Relaxed surfaces of NaLaO4 (P-1)

Miller indices refer to the conventional cell with roughly a = 6.9 Å, b = 6.9 Å, c = 7.4 Å, alpha = 62.6°, beta = 89.6°, gamma = 89.2°. A slab's termination, or an adsorbate's site, needn't be the most stable one. Unless it was free, the lattice is the bulk crystal's, which may come from another functional.

A (001) slab (8 La, 8 Na and 32 O atoms), relaxed in r2SCAN:
48
Lattice="6.8816 0 0 0.0955 6.8824 0 0 0 27.0523" pbc="T T F"
O 4.112 2.8 7.82
O 0.647 2.317 7.946
O 1.181 5.768 7.867
O 4.648 6.252 7.957
La 2.599 0.837 8.56
La 6.088 4.281 8.567
Na 6.039 0.848 8.877
Na 2.654 4.261 8.861
O 4.449 2.458 9.228
O 1.03 2.691 9.332
O 4.249 5.853 9.332
O 0.85 6.108 9.277
O 2.793 1.026 11.069
O 5.94 4.128 11.114
O 6.163 0.699 11.26
O 2.514 4.397 11.282
Na 4.351 2.578 11.584
Na 0.91 5.946 11.587
La 0.903 2.538 11.915
La 4.376 6.002 11.916
O 2.301 0.542 12.381
O 6.317 4.499 12.504
O 5.768 1.107 12.626
O 2.915 3.991 12.645
O 1.168 2.261 14.426
O 4.117 6.259 14.407
O 0.715 5.751 14.548
O 4.635 2.827 14.671
La 6.033 0.83 15.137
La 2.655 4.248 15.136
Na 2.585 0.79 15.468
Na 6.122 4.305 15.465
O 0.774 2.669 15.792
O 4.517 5.854 15.771
O 1.092 6.123 15.938
O 4.143 2.343 15.983
O 5.906 0.678 17.72
O 2.783 4.398 17.72
O 2.488 0.91 17.824
O 6.182 4.143 17.775
Na 0.898 2.52 18.175
Na 4.378 5.989 18.192
La 4.337 2.531 18.493
La 0.944 5.969 18.485
O 6.289 1.052 19.107
O 2.383 3.999 19.095
O 2.824 0.568 19.233
O 5.85 4.483 19.185

A (001) slab (8 La, 8 Na and 32 O atoms), relaxed in r2SCAN with the first 24 atoms held:
48
Lattice="6.8816 0 0 0.0955 6.8824 0 0 0 27.1139" pbc="T T F"
O 4.079 2.834 11.149
O 1.2 5.741 11.175
O 0.673 2.343 11.263
O 4.674 6.281 11.374
La 2.607 0.833 11.87
La 6.081 4.293 11.872
Na 6.074 0.882 12.171
Na 2.63 4.255 12.178
O 4.476 2.433 12.515
O 0.821 6.135 12.551
O 1.031 2.698 12.663
O 4.202 5.809 12.698
O 2.78 1.024 14.416
O 5.95 4.136 14.451
O 6.16 0.699 14.563
O 2.506 4.4 14.599
Na 4.352 2.579 14.936
Na 0.908 5.952 14.943
La 0.901 2.541 15.242
La 4.374 6 15.244
O 2.307 0.553 15.74
O 5.781 1.093 15.939
O 6.309 4.49 15.851
O 2.903 4 15.965
O 2.888 4.533 7.828
O 5.788 0.605 7.92
O 2.377 1.076 7.986
O 6.315 4.065 7.989
La 4.343 2.572 8.613
La 0.947 6.014 8.611
Na 0.914 2.579 8.921
Na 4.369 5.994 8.87
O 2.544 4.196 9.241
O 6.155 0.966 9.322
O 2.713 0.727 9.387
O 5.968 4.417 9.387
O 1.014 2.417 17.727
O 4.269 6.106 17.727
O 0.827 5.868 17.792
O 4.437 2.637 17.873
Na 2.612 0.84 18.244
Na 6.068 4.254 18.193
La 6.034 0.82 18.503
La 2.638 4.262 18.501
O 0.667 2.769 19.125
O 4.604 5.757 19.128
O 1.194 6.229 19.194
O 4.094 2.301 19.286
